Relaxed structures from a DFT study of S substituting for Co at the coincidence interface of Si-terminated CoSi2(111) with Ti(0001)

They can include metastable forms and reference structures, such as a clean host or a free molecule. Learned potentials proposed many of the starting structures, and made any amorphous part.

A periodic cell (Co34SSi70Ti48), relaxed in r2SCAN with the first 33 atoms held:
153
Lattice="9.3964 3.255 0 -7.5171 6.51 0 0 0 24.5495" pbc="T T T"
Ti -2.582 3.976 19.993
Ti -0.262 5.551 19.993
Ti -2.786 6.772 19.993
Ti 3.938 2.813 20.149
Ti 2.344 4.962 20.149
Ti 5.002 5.268 20.149
Ti 0.181 2.94 20.342
Ti -5.064 4.898 20.342
Ti -0.746 8.461 20.342
Ti 1.876 1.006 20.948
Ti 7.598 4.386 20.948
Ti 1.81 7.652 20.948
Si 1.96 3.298 22.224
Si 5.571 3.313 22.224
Si 3.753 6.433 22.224
Si 0.003 0.008 22.316
Si -1.723 3.297 22.284
Si -3.803 6.368 22.284
Si -0.104 6.634 22.284
Co 3.776 2.086 22.809
Co -1.877 5.433 22.825
Co 1.795 5.466 22.809
Co 5.712 5.491 22.809
Co 0.103 2.148 22.915
Co -5.711 5.361 22.915
Co -0.022 8.79 22.915
Si -3.765 4.341 23.73
Si 0.013 4.343 23.73
Si 3.761 4.348 23.66
Si -1.878 7.614 23.73
Si 1.922 1.044 23.759
Si 7.541 4.407 23.759
Si 1.82 7.592 23.759
Si 3.767 2.165 0.63
Si -1.878 5.431 0.631
Si 1.87 5.43 0.629
Si 5.647 5.439 0.632
Si 0.026 2.179 0.679
Si -5.644 5.406 0.677
Si -0.011 8.702 0.68
Co 1.902 1.081 1.436
Co -3.752 4.34 1.427
Co 3.76 4.344 1.355
Co -0.002 4.351 1.425
Co 7.516 4.365 1.441
Co -1.881 7.596 1.427
Co 1.865 7.581 1.439
Si 0.002 0 2.183
Si -1.877 3.272 2.195
Si 1.888 3.263 2.17
Si 5.631 3.264 2.179
Si -3.747 6.503 2.189
Si -0.011 6.508 2.195
Si 3.759 6.502 2.183
Si 1.886 1.079 3.72
Si -3.755 4.337 3.72
Si 0 4.348 3.717
Si 3.759 4.339 3.677
Si 7.523 4.347 3.728
Si -1.884 7.606 3.718
Si 1.882 7.589 3.725
Co -1.875 3.26 4.487
Co 1.883 3.253 4.453
Co 5.635 3.27 4.471
Co -7.507 6.504 4.467
Co -3.757 6.506 4.476
Co -0.008 6.518 4.483
Co 3.763 6.495 4.476
Si 0.01 2.168 5.221
Si 3.755 2.168 5.216
Si -5.628 5.409 5.231
Si -1.881 5.432 5.243
Si 1.874 5.418 5.211
Si -0.001 8.683 5.221
Si 5.638 5.431 5.256
Si 1.876 3.235 6.736
Si 5.604 3.261 6.743
Si 1.918 9.73 6.733
Si -1.87 3.301 6.751
Si -3.76 6.496 6.758
Si -0.019 6.521 6.762
Si 3.761 6.485 6.766
Co -0.005 2.147 7.526
Co 3.756 2.155 7.52
Co -5.619 5.395 7.538
Co 1.842 5.397 7.5
Co -0.01 8.706 7.526
Co -1.892 5.441 7.56
Co 5.676 5.45 7.598
Si 7.524 4.337 8.058
Si 3.747 4.344 8.218
Si 1.895 1.038 8.294
Si -0.038 4.344 8.318
Si -1.897 7.594 8.331
Si 1.893 7.567 8.252
Si -3.737 4.368 8.387
Si 0.118 2.204 9.684
Si -0.005 8.54 9.705
Si 3.729 2.146 9.754
Si -5.602 5.373 9.798
Si -1.908 5.45 9.841
Si 1.81 5.385 9.763
Si 5.542 5.535 9.856
Co 3.723 4.372 10.467
Co 1.822 7.546 10.531
Co 1.833 1.027 10.653
Co -0.16 4.22 10.697
Co -1.818 7.619 10.703
Co -3.709 4.377 10.827
S 7.391 4.256 10.854
Si 1.895 3.305 11.253
Si 0.134 6.356 11.334
Si 3.683 6.526 11.297
Si -3.736 6.708 11.331
Si 5.075 3.081 11.61
Si 2.48 9.212 11.838
Ti -0.169 1.832 12.121
Si -1.953 3.55 12.139
Ti -0.021 8.725 12.276
Ti -1.826 5.873 12.863
Ti 3.581 4.415 13.175
Ti 0.604 4.392 13.26
Ti 6.685 4.476 13.314
Ti 2.24 1.946 13.394
Ti -4.914 5.81 13.387
Ti 5.198 6.632 13.354
Ti 2.081 7.064 13.366
Ti 4.774 1.715 13.665
Ti -0.219 0.249 14.169
Ti -1.897 3.651 14.889
Ti -0.34 5.956 15.345
Ti -0.75 8.657 15.259
Ti -3.147 6.132 15.441
Ti 0.608 2.909 15.544
Ti 2.553 5.396 15.494
Ti 5.467 4.647 15.581
Ti 4.195 7.54 15.639
Ti 3.352 2.834 15.747
Ti -5.697 7.086 15.908
Ti 1.74 8.052 16.012
Ti 8.3 4.074 16.425
Ti -2.61 8.044 17.482
Ti -3.696 3.254 17.571
Ti 1.019 4.747 17.675
Ti -1.855 5.342 17.724
Ti 3.806 4.5 17.845
Ti 0.054 7.511 17.914
Ti -1.028 2.716 17.999
Ti -4.601 6.073 18.035
Ti 1.833 2.133 18.211
Ti 6.456 3.778 18.214
Ti 2.813 7.017 18.256
Ti -7.502 6.512 18.964

A periodic cell (Co34SSi70Ti48), relaxed in r2SCAN with the first 33 atoms held:
153
Lattice="9.3964 3.255 0 -7.5171 6.51 0 0 0 24.5495" pbc="T T T"
Ti -2.582 3.976 19.993
Ti -0.262 5.551 19.993
Ti -2.786 6.772 19.993
Ti 3.938 2.813 20.149
Ti 2.344 4.962 20.149
Ti 5.002 5.268 20.149
Ti 0.181 2.94 20.342
Ti -5.064 4.898 20.342
Ti -0.746 8.461 20.342
Ti 1.876 1.006 20.948
Ti 7.598 4.386 20.948
Ti 1.81 7.652 20.948
Si 1.96 3.298 22.224
Si 5.571 3.313 22.224
Si 3.753 6.433 22.224
Si 0.003 0.008 22.316
Si -1.723 3.297 22.284
Si -3.803 6.368 22.284
Si -0.104 6.634 22.284
Co 3.776 2.086 22.809
Co -1.877 5.433 22.825
Co 1.795 5.466 22.809
Co 5.712 5.491 22.809
Co 0.103 2.148 22.915
Co -5.711 5.361 22.915
Co -0.022 8.79 22.915
Si -3.765 4.341 23.73
Si 0.013 4.343 23.73
Si 3.761 4.348 23.66
Si -1.878 7.614 23.73
Si 1.922 1.044 23.759
Si 7.541 4.407 23.759
Si 1.82 7.592 23.759
Si 3.762 2.159 0.635
Si -1.881 5.425 0.637
Si 1.866 5.428 0.634
Si 5.645 5.434 0.636
Si 0.023 2.175 0.682
Si -5.648 5.402 0.685
Si -0.016 8.699 0.682
Co 1.897 1.074 1.446
Co -3.754 4.335 1.431
Co -0.004 4.347 1.432
Co 3.757 4.338 1.363
Co 7.513 4.361 1.447
Co -1.888 7.589 1.432
Co 1.858 7.58 1.448
Si -1.88 3.265 2.209
Si 1.883 3.256 2.188
Si 5.628 3.256 2.188
Si -3.752 6.496 2.208
Si -0.018 6.504 2.21
Si 3.754 6.498 2.19
Si 1.876 9.761 2.208
Si 1.877 1.068 3.736
Si -3.765 4.322 3.727
Si -0.003 4.332 3.727
Si 3.75 4.332 3.691
Si 7.519 4.336 3.739
Si -1.896 7.586 3.731
Si 1.861 7.582 3.741
Co 1.876 3.241 4.479
Co -1.875 3.251 4.503
Co 5.63 3.251 4.479
Co -3.77 6.484 4.502
Co -0.025 6.5 4.505
Co 3.744 6.492 4.484
Co 1.877 9.749 4.505
Si 3.754 2.158 5.235
Si 1.857 5.408 5.239
Si 5.631 5.411 5.236
Si 0.001 2.152 5.257
Si -5.652 5.403 5.274
Si -1.89 5.413 5.285
Si -0.012 8.672 5.255
Si -1.857 3.23 6.771
Si 1.865 3.229 6.768
Si 5.632 3.24 6.767
Si -3.764 6.504 6.771
Si -0.045 6.49 6.787
Si 3.711 6.477 6.757
Si 1.881 9.734 6.793
Co 3.755 2.133 7.539
Co 1.823 5.404 7.545
Co 5.639 5.429 7.545
Co -0.007 2.144 7.57
Co -5.624 5.391 7.61
Co -1.914 5.394 7.637
Co -0.014 8.655 7.556
Si -3.774 4.308 8.14
Si 3.724 4.318 8.213
Si 1.869 1.095 8.341
Si 7.52 4.303 8.32
Si 1.851 7.566 8.332
Si -0.02 4.28 8.361
Si -1.882 7.598 8.356
Si 5.624 5.252 9.745
Si -0.034 2.127 9.839
Si 3.753 2.17 9.769
Si 1.8 5.383 9.779
Si -5.8 5.536 9.793
Si -1.74 5.501 9.825
Si 0.008 8.659 9.8
Co 3.727 4.359 10.475
Co 1.857 1.097 10.71
Co 7.437 4.301 10.677
Co 1.914 7.612 10.686
Co -0.141 4.229 10.776
Co -1.792 7.537 10.759
S -3.806 4.412 11.145
Si 1.914 3.289 11.336
Si 5.456 3.266 11.37
Si 9.34 3.267 11.398
Si 0.18 6.331 11.43
Si -1.992 3.08 11.551
Si 3.39 6.206 11.591
Si -3.707 7.299 11.789
Ti -5.435 5.513 12.459
Ti -0.117 8.506 12.476
Ti -2.014 5.493 12.6
Ti -0.067 2.182 12.729
Ti 3.713 4.331 13.269
Ti 6.77 4.427 13.333
Ti 0.885 4.665 13.374
Ti 2.312 1.755 13.511
Ti 5.372 6.64 13.488
Ti 2.035 7.075 13.49
Ti 4.994 1.99 13.664
Ti 1.854 9.556 14.184
Ti -1.817 3.959 15.12
Ti -0.383 6.354 15.149
Ti -3.198 6.346 15.222
Ti -5.256 4.701 15.363
Ti 6.692 2.415 15.496
Ti 0.616 3.067 15.477
Ti 5.262 4.749 15.617
Ti 2.608 5.715 15.603
Ti 3.265 2.975 15.669
Ti -1.401 1.315 15.88
Ti 1.666 0.767 16.009
Ti 1.748 8.5 16.46
Ti -3.662 3.433 17.405
Ti 0.939 4.862 17.531
Ti -2.711 8.136 17.476
Ti -1.797 5.453 17.61
Ti 3.711 4.344 17.931
Ti -4.604 6.059 17.934
Ti -1.041 2.735 17.999
Ti 0.123 7.476 18.021
Ti 6.601 3.786 18.176
Ti 2.97 6.958 18.184
Ti 1.928 2.181 18.285
Ti 0.004 0.037 18.992

A periodic cell (Co34SSi70Ti48), relaxed in r2SCAN with the first 33 atoms held:
153
Lattice="9.3964 3.255 0 -7.5171 6.51 0 0 0 24.5495" pbc="T T T"
Ti -2.582 3.976 19.993
Ti -0.262 5.551 19.993
Ti -2.786 6.772 19.993
Ti 3.938 2.813 20.149
Ti 2.344 4.962 20.149
Ti 5.002 5.268 20.149
Ti 0.181 2.94 20.342
Ti -5.064 4.898 20.342
Ti -0.746 8.461 20.342
Ti 1.876 1.006 20.948
Ti 7.598 4.386 20.948
Ti 1.81 7.652 20.948
Si 1.96 3.298 22.224
Si 5.571 3.313 22.224
Si 3.753 6.433 22.224
Si 0.003 0.008 22.316
Si -1.723 3.297 22.284
Si -3.803 6.368 22.284
Si -0.104 6.634 22.284
Co 3.776 2.086 22.809
Co -1.877 5.433 22.825
Co 1.795 5.466 22.809
Co 5.712 5.491 22.809
Co 0.103 2.148 22.915
Co -5.711 5.361 22.915
Co -0.022 8.79 22.915
Si -3.765 4.341 23.73
Si 0.013 4.343 23.73
Si 3.761 4.348 23.66
Si -1.878 7.614 23.73
Si 1.922 1.044 23.759
Si 7.541 4.407 23.759
Si 1.82 7.592 23.759
Si 3.769 2.165 0.638
Si -1.875 5.432 0.637
Si 1.87 5.434 0.638
Si 5.65 5.443 0.638
Si 0.028 2.181 0.682
Si -5.644 5.41 0.683
Si -0.01 8.708 0.682
Co 1.905 1.084 1.448
Co -3.75 4.346 1.434
Co 3.762 4.347 1.367
Co 0.001 4.353 1.435
Co 7.518 4.371 1.447
Co -1.879 7.598 1.435
Co 1.864 7.588 1.448
Si 0.003 0.007 2.204
Si -1.875 3.277 2.213
Si 1.889 3.265 2.191
Si 5.635 3.267 2.189
Si -3.743 6.507 2.211
Si -0.01 6.511 2.213
Si 3.76 6.509 2.191
Si 1.889 1.09 3.739
Si -3.754 4.347 3.734
Si 0.009 4.348 3.736
Si 3.766 4.348 3.701
Si 7.527 4.355 3.737
Si -1.872 7.604 3.735
Si 1.88 7.606 3.739
Co 0.006 0.011 4.497
Co -1.871 3.268 4.507
Co 1.893 3.258 4.486
Co 5.647 3.27 4.483
Co -3.75 6.514 4.504
Co 0.005 6.518 4.509
Co 3.756 6.515 4.486
Si 0.004 2.178 5.256
Si 3.774 2.175 5.256
Si -5.633 5.436 5.252
Si -1.873 5.433 5.275
Si 1.881 5.427 5.263
Si 5.642 5.438 5.253
Si 0.01 8.687 5.255
Si 0.009 0.013 6.785
Si 1.864 3.237 6.765
Si -1.876 3.272 6.791
Si 5.688 3.251 6.763
Si -3.741 6.521 6.788
Si 0.007 6.511 6.794
Si 3.756 6.555 6.765
Co 0 2.184 7.569
Co 3.794 2.182 7.578
Co -5.63 5.444 7.562
Co -1.872 5.436 7.591
Co 1.878 5.412 7.59
Co 5.633 5.444 7.573
Co 0.02 8.683 7.567
Si 3.766 4.35 8.052
Si 1.87 1.103 8.324
Si 7.537 4.327 8.327
Si -3.756 4.392 8.341
Si 1.899 7.616 8.333
Si -0.035 4.324 8.363
Si -1.818 7.586 8.358
Si 3.811 1.987 9.769
Si -0.021 2.181 9.831
Si -5.626 5.473 9.808
Si 1.681 5.505 9.789
Si 5.801 5.548 9.763
Si 0.043 8.654 9.839
Si -1.867 5.433 9.869
S 3.78 4.309 10.581
Co 1.893 1.173 10.67
Co 7.481 4.313 10.677
Co -3.79 4.384 10.721
Co 1.949 7.564 10.686
Co -0.028 4.308 10.772
Co -1.797 7.605 10.764
Si 0.014 0.009 11.306
Si -2.047 3.216 11.441
Si 3.799 6.476 11.428
Si -3.701 6.668 11.407
Si 5.699 3.217 11.474
Si 1.848 3.284 11.483
Si 0.119 6.426 11.511
Ti -5.512 5.501 12.539
Ti -0.168 2.204 12.658
Ti -1.92 5.401 12.767
Ti 0.157 8.58 12.806
Ti 3.753 4.287 13.176
Ti 6.771 4.51 13.345
Ti 2.34 1.629 13.36
Ti 2.225 6.853 13.352
Ti -2.521 8.222 13.406
Ti 0.893 4.634 13.471
Ti 5.325 6.687 13.479
Ti -7.176 6.617 14.255
Ti -3.465 6.281 15.149
Ti -0.63 6.283 15.184
Ti -1.999 3.878 15.271
Ti 0.5 2.907 15.434
Ti 6.488 2.355 15.499
Ti 5.218 4.675 15.546
Ti 4.004 7.778 15.512
Ti 3.206 2.657 15.562
Ti 2.631 5.41 15.616
Ti 7.917 4.422 15.893
Ti 1.483 7.91 15.884
Ti 1.186 0.509 16.5
Ti 0.759 4.912 17.439
Ti -3.781 3.312 17.496
Ti -2.788 8.139 17.496
Ti -1.921 5.498 17.664
Ti 3.834 4.311 17.892
Ti -1.033 2.762 17.951
Ti -4.629 6.125 18.025
Ti 0.052 7.506 18.009
Ti 1.912 2.368 18.166
Ti 6.57 3.842 18.221
Ti 2.842 7.085 18.175
Ti 1.854 9.751 19

A periodic cell (Co34SSi70Ti48), relaxed in r2SCAN with the first 33 atoms held:
153
Lattice="9.3964 3.255 0 -7.5171 6.51 0 0 0 24.5495" pbc="T T T"
Ti -2.582 3.976 19.993
Ti -0.262 5.551 19.993
Ti -2.786 6.772 19.993
Ti 3.938 2.813 20.149
Ti 2.344 4.962 20.149
Ti 5.002 5.268 20.149
Ti 0.181 2.94 20.342
Ti -5.064 4.898 20.342
Ti -0.746 8.461 20.342
Ti 1.876 1.006 20.948
Ti 7.598 4.386 20.948
Ti 1.81 7.652 20.948
Si 1.96 3.298 22.224
Si 5.571 3.313 22.224
Si 3.753 6.433 22.224
Si 0.003 0.008 22.316
Si -1.723 3.297 22.284
Si -3.803 6.368 22.284
Si -0.104 6.634 22.284
Co 3.776 2.086 22.809
Co -1.877 5.433 22.825
Co 1.795 5.466 22.809
Co 5.712 5.491 22.809
Co 0.103 2.148 22.915
Co -5.711 5.361 22.915
Co -0.022 8.79 22.915
Si -3.765 4.341 23.73
Si 0.013 4.343 23.73
Si 3.761 4.348 23.66
Si -1.878 7.614 23.73
Si 1.922 1.044 23.759
Si 7.541 4.407 23.759
Si 1.82 7.592 23.759
Si 3.769 2.172 0.636
Si -1.875 5.438 0.638
Si 1.87 5.439 0.635
Si 5.646 5.45 0.634
Si 0.027 2.188 0.682
Si -5.644 5.418 0.682
Si -0.011 8.714 0.68
Co 1.904 1.093 1.445
Co -3.752 4.353 1.433
Co 0.003 4.36 1.436
Co 3.76 4.354 1.366
Co 7.514 4.379 1.446
Co -1.878 7.605 1.437
Co 1.864 7.595 1.445
Si 0.002 0.016 2.194
Si -1.875 3.285 2.206
Si 1.889 3.273 2.198
Si 5.632 3.276 2.188
Si -3.745 6.517 2.207
Si -0.008 6.519 2.212
Si 3.758 6.517 2.19
Si 1.887 1.11 3.736
Si -3.758 4.363 3.732
Si 0.01 4.364 3.735
Si 3.756 4.366 3.697
Si 7.521 4.373 3.736
Si -1.87 7.617 3.738
Si 1.879 7.62 3.735
Co 0.003 0.028 4.48
Co -1.872 3.289 4.497
Co 1.888 3.279 4.496
Co 5.635 3.287 4.48
Co -3.755 6.533 4.498
Co 0.015 6.527 4.511
Co 3.751 6.532 4.484
Si -5.638 5.451 5.247
Si 5.636 5.456 5.234
Si 0 8.709 5.229
Si 0.003 2.195 5.25
Si 3.766 2.196 5.256
Si 1.89 5.438 5.286
Si -1.873 5.457 5.26
Si 0 0.03 6.765
Si -1.876 3.315 6.782
Si 1.879 3.272 6.793
Si 5.632 3.302 6.773
Si -3.749 6.545 6.779
Si 0.039 6.522 6.8
Si 3.744 6.555 6.773
Co -0.02 2.192 7.55
Co -5.639 5.469 7.548
Co 5.621 5.51 7.528
Co 0.007 8.704 7.512
Co 3.762 2.188 7.564
Co 1.913 5.422 7.624
Co -1.853 5.484 7.565
Si 1.843 1.121 8.333
Si -0.011 4.35 8.346
Si 7.483 4.363 8.276
Si -3.745 4.464 8.329
Si 1.898 7.622 8.317
Si 3.812 4.346 8.359
Si -1.852 7.635 8.353
Si 5.662 5.675 9.729
Si 0.084 8.673 9.731
Si -0.104 2.139 9.79
Si 3.694 2.087 9.787
Si -5.654 5.525 9.805
Si -1.833 5.514 9.821
Si 1.927 5.404 9.87
Co 7.341 4.372 10.588
Co 1.76 1.099 10.688
Co -0.076 4.276 10.686
Co -3.718 4.624 10.719
Co -1.788 7.643 10.744
Co 1.894 7.624 10.689
Si 3.882 6.668 11.141
Si 1.889 3.311 11.177
Ti 4.271 4.155 11.219
Si 0.165 6.34 11.319
Si -2.082 3.243 11.367
Si 9.218 3.256 11.456
Si -3.735 6.812 11.534
S 6.214 2.924 11.733
Ti -0.056 2.338 12.484
Ti -1.831 5.404 12.693
Ti -5.588 5.591 12.709
Ti 0.084 7.97 13.129
Ti 2.514 6.633 13.226
Ti 2.469 1.994 13.26
Ti 6.936 4.433 13.33
Ti 5.358 6.552 13.299
Ti 1.135 4.569 13.433
Ti 4.966 1.822 13.527
Si 3.92 4.296 13.699
Ti 9.157 3.427 14.172
Ti -1.913 3.61 15.131
Ti -3.166 6.152 15.165
Ti -0.43 6.005 15.269
Ti 0.606 2.815 15.4
Ti -5.155 4.492 15.438
Ti -0.852 8.68 15.589
Ti 3.354 2.814 15.741
Ti 5.637 4.635 15.664
Ti 2.842 5.482 15.676
Ti -5.654 7.102 15.716
Ti 1.633 7.805 15.729
Ti 8.477 3.938 16.52
Ti -3.829 3.322 17.534
Ti 0.927 4.73 17.509
Ti -2.678 7.964 17.496
Ti -1.927 5.353 17.64
Ti 3.802 4.408 17.926
Ti -1.129 2.69 17.99
Ti -4.635 6.102 17.979
Ti 0.087 7.467 17.991
Ti 1.804 2.157 18.168
Ti 6.458 3.714 18.217
Ti 2.821 7.055 18.206
Ti -7.482 6.504 19.027

A slab (Co34SSi70Ti48, net moment 14.6 μB), relaxed in r2SCAN with the first 33 atoms held:
153
Lattice="9.3964 3.255 0 -7.5171 6.51 0 0 0 35.7" pbc="T T F"
Ti -2.58 3.977 13.349
Ti -0.26 5.552 13.349
Ti -2.784 6.773 13.349
Ti 3.94 2.814 13.506
Ti 2.346 4.963 13.506
Ti 5.004 5.27 13.506
Ti 0.183 2.941 13.698
Ti -5.062 4.899 13.698
Ti -0.744 8.462 13.698
Ti 1.878 1.007 14.305
Ti 7.6 4.387 14.305
Ti 1.812 7.653 14.305
Si -1.721 3.299 15.64
Si 1.962 3.299 15.58
Si 5.573 3.314 15.58
Si -3.801 6.369 15.64
Si 3.755 6.434 15.58
Si -0.102 6.635 15.64
Si 0.005 0.009 15.672
Co 3.778 2.088 16.165
Co -1.875 5.434 16.181
Co 1.797 5.467 16.165
Co 5.714 5.493 16.165
Co 0.105 2.149 16.272
Co -5.709 5.362 16.272
Co -0.02 8.791 16.272
Si 3.763 4.349 17.016
Si 1.924 1.046 17.115
Si -3.763 4.343 17.086
Si 0.015 4.344 17.086
Si 7.544 4.408 17.115
Si -1.876 7.615 17.086
Si 1.822 7.593 17.115
S 8.069 3.562 4.995
Ti -1.011 2.611 6.317
Ti 0.054 7.856 6.433
Ti 3.644 4.425 6.526
Ti 0.876 4.931 6.459
Ti -1.876 5.521 6.485
Ti 4.718 1.721 6.599
Ti 6.44 3.978 6.64
Ti -4.717 6.056 6.612
Ti 5.48 6.606 6.584
Ti 1.905 2.143 6.663
Ti 2.694 7.168 6.718
Ti 0.08 0.086 6.909
Ti 0.543 3.329 8.64
Ti -2.18 3.847 8.617
Ti -0.297 6.126 8.644
Ti 6.304 2.262 8.785
Ti 3.397 2.821 8.78
Ti -5.071 4.449 8.837
Ti 5.25 4.924 8.833
Ti 2.476 5.519 8.797
Ti -3.159 6.563 8.758
Ti -1.331 1.195 8.943
Ti 1.552 0.676 9.118
Ti 1.592 8.251 9.144
Ti 4.791 1.765 11.085
Ti 3.753 4.368 11.134
Ti 0.954 4.759 11.05
Ti -1.871 5.433 11.111
Ti 5.533 6.579 11.083
Ti -0.982 2.755 11.229
Ti -4.677 6.027 11.296
Ti -0.009 7.543 11.255
Ti 1.926 2.15 11.501
Ti 6.639 3.862 11.465
Ti 2.755 7.067 11.49
Ti 0.006 0.012 12.144
Si 3.77 2.168 18.546
Si -1.874 5.433 18.547
Si 1.871 5.434 18.546
Si 5.65 5.444 18.546
Si 0.029 2.183 18.591
Si -5.643 5.413 18.591
Si -0.007 8.708 18.591
Co -3.75 4.346 19.349
Co 3.763 4.349 19.281
Co -1.875 7.599 19.349
Co 1.906 1.089 19.362
Co 0.003 4.355 19.35
Co 7.518 4.371 19.36
Co 1.868 7.587 19.364
Si 0.006 0.008 20.116
Si -1.873 3.276 20.125
Si 1.89 3.268 20.114
Si 5.636 3.267 20.108
Si -3.742 6.51 20.124
Si -0.005 6.513 20.133
Si 3.763 6.509 20.114
Si 3.763 4.345 21.621
Si 1.888 1.092 21.66
Si -3.75 4.347 21.655
Si 0.006 4.356 21.659
Si 7.524 4.353 21.657
Si -1.876 7.606 21.655
Si 1.887 7.604 21.664
Co 0.005 0.011 22.412
Co -1.871 3.263 22.422
Co 1.884 3.264 22.416
Co 5.641 3.266 22.405
Co -3.754 6.515 22.417
Co 0.005 6.529 22.434
Co 3.769 6.507 22.416
Si 0.008 2.178 23.186
Si 3.763 2.178 23.171
Si -5.634 5.426 23.174
Si -1.873 5.434 23.178
Si 1.884 5.432 23.173
Si 5.644 5.43 23.184
Si 0.004 8.695 23.188
Si -1.866 3.271 24.709
Si 1.872 3.255 24.724
Si 5.633 3.265 24.699
Si -7.508 6.508 24.701
Si -3.753 6.517 24.717
Si 0.004 6.534 24.735
Si 3.779 6.508 24.725
Co -0.01 2.157 25.5
Co 3.766 2.179 25.474
Co -5.634 5.429 25.476
Co -1.874 5.431 25.48
Co 1.885 5.432 25.471
Co 5.67 5.426 25.5
Co -0.003 8.714 25.503
Si 1.895 1.09 26.249
Si 0.016 4.345 26.248
Si 3.761 4.354 26.246
Si 1.88 7.593 26.25
Si 7.525 4.346 26.261
Si -3.759 4.353 26.251
Si -1.877 7.593 26.252
Si -0.023 2.141 27.782
Si 3.752 2.171 27.767
Si -5.622 5.421 27.768
Si -1.87 5.443 27.771
Si 1.886 5.43 27.774
Si 5.688 5.423 27.781
Si -0.008 8.733 27.787
Co 1.861 1.106 28.546
Co -3.754 4.316 28.547
Co 0.022 4.279 28.542
Co 3.815 4.391 28.541
Co -1.848 7.612 28.547
Co 1.822 7.617 28.544
Si 5.533 3.198 29.2
Si 1.957 3.291 29.178
Si -1.87 3.387 29.201
Si -7.402 6.447 29.201
Si -0.003 6.44 29.179
Si -3.754 6.516 29.186
Si 3.704 6.562 29.18

A slab (Co34SSi70Ti48, net moment 16.5 μB), relaxed in r2SCAN with the first 33 atoms held:
153
Lattice="9.3964 3.255 0 -7.5171 6.51 0 0 0 35.7" pbc="T T F"
Ti -2.58 3.977 13.349
Ti -0.26 5.552 13.349
Ti -2.784 6.773 13.349
Ti 3.94 2.814 13.506
Ti 2.346 4.963 13.506
Ti 5.004 5.27 13.506
Ti 0.183 2.941 13.698
Ti -5.062 4.899 13.698
Ti -0.744 8.462 13.698
Ti 1.878 1.007 14.305
Ti 7.6 4.387 14.305
Ti 1.812 7.653 14.305
Si -1.721 3.299 15.64
Si 1.962 3.299 15.58
Si 5.573 3.314 15.58
Si -3.801 6.369 15.64
Si 3.755 6.434 15.58
Si -0.102 6.635 15.64
Si 0.005 0.009 15.672
Co 3.778 2.088 16.165
Co -1.875 5.434 16.181
Co 1.797 5.467 16.165
Co 5.714 5.493 16.165
Co 0.105 2.149 16.272
Co -5.709 5.362 16.272
Co -0.02 8.791 16.272
Si 3.763 4.349 17.016
Si 1.924 1.046 17.115
Si -3.763 4.343 17.086
Si 0.015 4.344 17.086
Si 7.544 4.408 17.115
Si -1.876 7.615 17.086
Si 1.822 7.593 17.115
Ti 4.751 1.665 6.498
Ti 3.768 4.343 6.508
Ti 0.956 4.83 6.502
Ti -1.874 5.429 6.533
Ti 5.592 6.536 6.502
Ti 1.884 2.104 6.63
Ti -0.949 2.659 6.594
Ti 6.65 3.835 6.628
Ti -4.736 6.016 6.59
Ti 2.768 7.093 6.624
Ti 0.068 7.613 6.587
Ti 0.008 0.005 6.836
Ti -2.204 3.782 8.728
Ti -0.281 5.967 8.725
Ti -3.137 6.54 8.725
Ti 3.42 2.722 8.752
Ti 0.634 3.263 8.767
Ti -5.002 4.343 8.762
Ti 5.344 4.854 8.753
Ti 2.534 5.455 8.752
Ti -1.25 8.68 8.76
Ti 1.554 0.584 9.031
Ti 8.127 4.312 9.031
Ti 1.611 8.135 9.021
Ti 4.797 1.742 11.082
Ti 3.765 4.347 11.101
Ti 0.993 4.76 11.082
Ti -1.875 5.434 11.13
Ti 5.504 6.543 11.082
Ti -0.97 2.744 11.267
Ti -4.654 5.995 11.266
Ti 0.005 7.56 11.266
Ti 1.921 2.113 11.479
Ti 6.622 3.871 11.479
Ti 2.749 7.064 11.479
Ti 0.005 0.011 12.132
Si 3.771 2.167 18.545
Si -1.875 5.433 18.546
Si 1.872 5.435 18.545
Si 5.65 5.446 18.546
Si 0.032 2.182 18.591
Si -5.642 5.414 18.59
Si -0.008 8.708 18.591
Co -3.751 4.348 19.35
Co 3.763 4.349 19.28
Co 0.004 4.354 19.35
Co -1.876 7.597 19.349
Co 1.909 1.089 19.363
Co 7.518 4.372 19.361
Co 1.867 7.587 19.363
Si 0.007 0.008 20.113
Si -1.873 3.278 20.122
Si 1.891 3.269 20.115
Si 5.636 3.267 20.104
Si -3.742 6.51 20.135
Si -0.005 6.512 20.133
Si 3.762 6.51 20.113
Si 3.763 4.349 21.62
Si 1.892 1.093 21.661
Si -3.753 4.35 21.656
Si 0.009 4.355 21.658
Si 7.524 4.353 21.66
Si -1.877 7.601 21.656
Si 1.885 7.601 21.663
Co 0.01 0.01 22.404
Co -1.873 3.269 22.414
Co 1.889 3.266 22.416
Co 5.638 3.263 22.398
Co -3.753 6.515 22.435
Co 0.005 6.524 22.433
Co 3.766 6.511 22.415
Si 0.006 2.179 23.175
Si 3.765 2.181 23.179
Si -5.637 5.425 23.182
Si -1.87 5.432 23.187
Si 1.885 5.432 23.188
Si 5.645 5.428 23.172
Si 0.006 8.696 23.176
Si -1.871 3.272 24.707
Si 1.876 3.264 24.725
Si 5.633 3.261 24.696
Si -7.506 6.512 24.698
Si -3.753 6.517 24.733
Si 0.008 6.526 24.735
Si 3.769 6.508 24.725
Co -0.006 2.169 25.473
Co 3.76 2.18 25.488
Co -5.634 5.426 25.488
Co -1.872 5.434 25.494
Co 1.884 5.433 25.494
Co 5.658 5.424 25.471
Co 0.003 8.705 25.474
Si 1.886 1.088 26.257
Si -3.754 4.348 26.258
Si 7.524 4.346 26.304
Si 0.012 4.35 26.265
Si 3.757 4.35 26.263
Si -1.877 7.603 26.26
Si 1.885 7.594 26.266
Si 0.006 2.175 27.727
Si 5.642 5.433 27.726
Si 0.005 8.691 27.729
Si 3.71 2.151 27.792
Si -5.584 5.397 27.792
Si 1.884 5.432 27.809
Si -1.869 5.492 27.796
Co 1.802 1.067 28.558
Co -3.691 4.285 28.558
Co -0.022 4.287 28.573
Co 3.829 4.353 28.571
Co -1.853 7.686 28.559
Co 1.847 7.654 28.573
Si -1.862 3.165 29.249
Si 1.925 3.278 29.21
Si 9.311 3.299 29.247
Si -3.754 6.517 29.202
Si 0.001 6.475 29.211
Si 3.729 6.543 29.209
Si 5.718 3.319 29.253
S 7.521 4.349 30.363
